Relaxed structures from a DFT study of these cases:
- an inhibitor layer of (tert-butyl)(dimethylamino)dimethylsilane (bound by SiMe2(tBu)(NMe2) + H* → SiC6H15* + C2H7N) on amorphous Al2O3 with 7.2 OH per nm²
- a full inhibitor layer of (tert-butyl)(dimethylamino)dimethylsilane (bound by SiMe2(tBu)(NMe2) + H* → SiC6H15* + C2H7N) on amorphous Al2O3 with 7.2 OH per nm²

They can include metastable forms and reference structures, such as a clean host or a free molecule. Learned potentials proposed many of the starting structures, and made any amorphous part.

A slab (Al36H14O61), relaxed in r2SCAN+rVV10 with the first 52 atoms held:
111
Lattice="10.3634 0 0 -0.0736 10.699 0 0 0 30" pbc="T T F"
H 0.559 4.656 6
H 9.607 0.713 6.199
H 5.632 10.403 6.731
O 0.467 5.129 6.829
O 9.748 10.666 6.761
H 9.216 6.821 7.071
O 5.081 10.394 7.52
H 5.85 3.325 7.611
H 1.074 0.032 7.696
O 8.667 6.339 7.703
O 9.895 2.857 7.856
O 7.309 9.059 7.923
O 7.394 1.112 8.008
O 5.21 2.731 8.013
O 2.407 3.369 8.13
Al 9.449 4.684 8.081
Al 1.776 5.05 8.104
O 2.843 6.349 8.106
Al 8.641 10.293 8.097
O 1.708 0.529 8.281
Al 1.059 2.227 8.485
Al 5.694 1.061 8.626
O 7.882 4.029 8.639
O 9.609 8.793 8.656
Al 8.473 2.212 8.85
Al 5.698 9.097 8.78
Al 8.071 7.672 8.858
O 3.776 9.044 9.201
Al 3.864 3.176 9.336
O 0.419 4.942 9.326
O 9.387 0.712 9.424
Al 3.141 7.388 9.432
O 4.031 1.361 9.509
O 6.329 7.542 9.528
Al 2.936 10.63 9.5
O 5.972 10.427 9.972
Al 6.879 4.149 10.114
O 0.801 2.328 10.245
O 5.134 4.168 10.174
Al 10.305 8.272 10.16
O 1.593 7.613 10.329
O 9.011 7.104 10.36
O 7.605 2.534 10.503
O 2.728 4.054 10.619
Al 0.226 0.58 10.739
O 4.096 6.629 10.674
Al 0.954 4.024 10.781
O 1.936 10.629 10.955
O 7.274 5.504 11.122
Al 5.875 6.843 11.183
O 9.971 9.604 11.252
Al 4.009 4.947 11.604
Al 5.888 10.123 11.642
Al 8.892 5.934 11.7
O 10.053 4.546 11.952
Al 8.016 1.818 12.088
Al 1.986 7.266 12.083
O 9.745 1.329 12.211
O 6.372 8.448 12.191
O 4.387 10.532 12.501
O 6.89 0.554 12.575
O 2.475 5.648 12.568
O 5.234 5.971 12.621
O 0.264 7.42 12.662
Al 2.551 10.394 12.69
O 4.513 3.567 12.77
Al 10.092 9.122 12.897
O 2.732 8.531 13.064
O 7.635 3.125 13.181
O 2.306 1.427 13.323
O 8.609 5.926 13.511
O 0.877 10.223 13.532
Al 0.397 1.203 13.712
Al 3.49 2.587 13.832
Al 6.012 3.331 13.783
Al 9.669 4.36 13.808
Al 7.059 8.503 13.871
Al 5.338 0.231 14.045
O 8.811 8.618 13.961
O 0.297 2.913 14.345
Al 2.264 5.352 14.311
Al 5.126 6.139 14.325
O 5.069 1.91 14.499
O 0.545 5.511 14.531
Al 9.954 7.037 14.46
H 1.241 3.248 14.663
O 2.619 3.736 14.799
O 6.487 7.142 14.806
O 6.613 9.988 14.783
O 9.4 0.915 14.924
O 6.043 4.713 14.918
O 3.488 6.564 14.879
Al 2.842 8.332 14.935
O 3.874 9.991 14.906
Al 7.639 5.626 15.094
O 0.976 8.043 15.174
O 8.653 4.136 15.343
Al 8.038 10.652 15.648
Al 9.171 2.51 15.855
O 8.852 6.737 15.942
H 3.876 10.069 15.877
H 0.817 8.39 16.06
O 7.6 1.562 16.342
H 8.567 7.581 16.349
O 3.006 8.613 16.69
O 8.479 9.418 16.789
H 6.951 1.794 17.006
O 10.126 2.458 17.279
H 3.006 7.87 17.291
H 0.268 3.218 17.558
H 8.953 9.678 17.58

A slab (Al36C6H28O61Si), relaxed in r2SCAN+rVV10 with the first 52 atoms held:
132
Lattice="10.3634 0 0 -0.0736 10.699 0 0 0 30" pbc="T T F"
H 0.559 4.656 6
H 9.607 0.713 6.199
H 5.632 10.403 6.731
O 0.467 5.129 6.829
O 9.748 10.666 6.761
H 9.216 6.821 7.071
O 5.081 10.394 7.52
H 5.85 3.325 7.611
H 1.074 0.032 7.696
O 8.667 6.339 7.703
O 9.895 2.857 7.856
O 7.309 9.059 7.923
O 7.394 1.112 8.008
O 5.21 2.731 8.013
O 2.407 3.369 8.13
Al 9.449 4.684 8.081
Al 1.776 5.05 8.104
O 2.843 6.349 8.106
Al 8.641 10.293 8.097
O 1.708 0.529 8.281
Al 1.059 2.227 8.485
Al 5.694 1.061 8.626
O 7.882 4.029 8.639
O 9.609 8.793 8.656
Al 8.473 2.212 8.85
Al 5.698 9.097 8.78
Al 8.071 7.672 8.858
O 3.776 9.044 9.201
Al 3.864 3.176 9.336
O 0.419 4.942 9.326
O 9.387 0.712 9.424
Al 3.141 7.388 9.432
O 4.031 1.361 9.509
O 6.329 7.542 9.528
Al 2.936 10.63 9.5
O 5.972 10.427 9.972
Al 6.879 4.149 10.114
O 0.801 2.328 10.245
O 5.134 4.168 10.174
Al 10.305 8.272 10.16
O 1.593 7.613 10.329
O 9.011 7.104 10.36
O 7.605 2.534 10.503
O 2.728 4.054 10.619
Al 0.226 0.58 10.739
O 4.096 6.629 10.674
Al 0.954 4.024 10.781
O 1.936 10.629 10.955
O 7.274 5.504 11.122
Al 5.875 6.843 11.183
O 9.971 9.604 11.252
Al 4.009 4.947 11.604
Al 5.889 10.123 11.643
Al 8.891 5.935 11.7
O 10.051 4.546 11.949
Al 8.017 1.817 12.087
Al 1.987 7.268 12.083
O 9.745 1.327 12.211
O 6.371 8.449 12.194
O 4.39 10.533 12.503
O 6.894 0.551 12.575
O 2.475 5.65 12.566
O 5.236 5.969 12.62
O 0.265 7.423 12.663
Al 2.554 10.391 12.691
O 4.517 3.564 12.766
Al 10.091 9.123 12.897
O 2.735 8.531 13.066
O 7.636 3.123 13.179
O 2.307 1.423 13.322
O 8.607 5.928 13.509
O 0.878 10.221 13.533
Al 0.401 1.202 13.708
Al 3.494 2.584 13.826
Al 6.014 3.333 13.778
Al 9.667 4.362 13.803
Al 7.061 8.508 13.876
Al 5.338 0.231 14.05
O 8.813 8.618 13.965
O 0.296 2.913 14.336
Al 2.261 5.358 14.311
Al 5.127 6.14 14.325
O 5.074 1.912 14.498
O 0.541 5.51 14.523
Al 9.956 7.038 14.459
H 1.242 3.252 14.654
O 2.616 3.737 14.779
O 6.488 7.144 14.806
O 6.618 9.995 14.792
O 9.407 0.915 14.927
O 6.044 4.713 14.917
O 3.492 6.562 14.876
Al 2.848 8.329 14.939
O 3.872 9.989 14.907
Al 7.64 5.628 15.094
O 0.983 8.034 15.178
O 8.652 4.136 15.34
Al 8.043 10.658 15.661
Al 9.191 2.517 15.844
O 8.853 6.738 15.943
H 3.856 10.102 15.874
H 0.849 8.323 16.09
H 8.567 7.583 16.347
O 7.631 1.573 16.37
H 2.367 1.244 16.529
O 3.012 8.591 16.697
O 8.482 9.417 16.794
H 6.946 1.821 16.991
H 3.511 2.472 17.088
O 10.206 2.529 17.207
H 2.38 4.589 17.178
H 2.994 7.833 17.281
C 2.99 1.555 17.375
H 3.743 0.77 17.539
H 0.825 5.367 17.516
H 8.949 9.65 17.597
C 1.596 4.709 17.93
H 0.799 0.107 18.155
Si 0.819 3.06 18.381
C 2.156 1.733 18.649
H 2.03 5.199 18.805
C 1.472 0.398 18.968
H 2.143 10.3 19.075
H 3.601 3.07 19.598
C 3.089 2.124 19.798
H 9.429 4.081 19.78
H 0.893 0.448 19.894
H 3.859 1.357 19.945
C 10.174 3.295 19.94
H 9.637 2.384 20.214
H 2.549 2.229 20.743
H 0.419 3.596 20.796
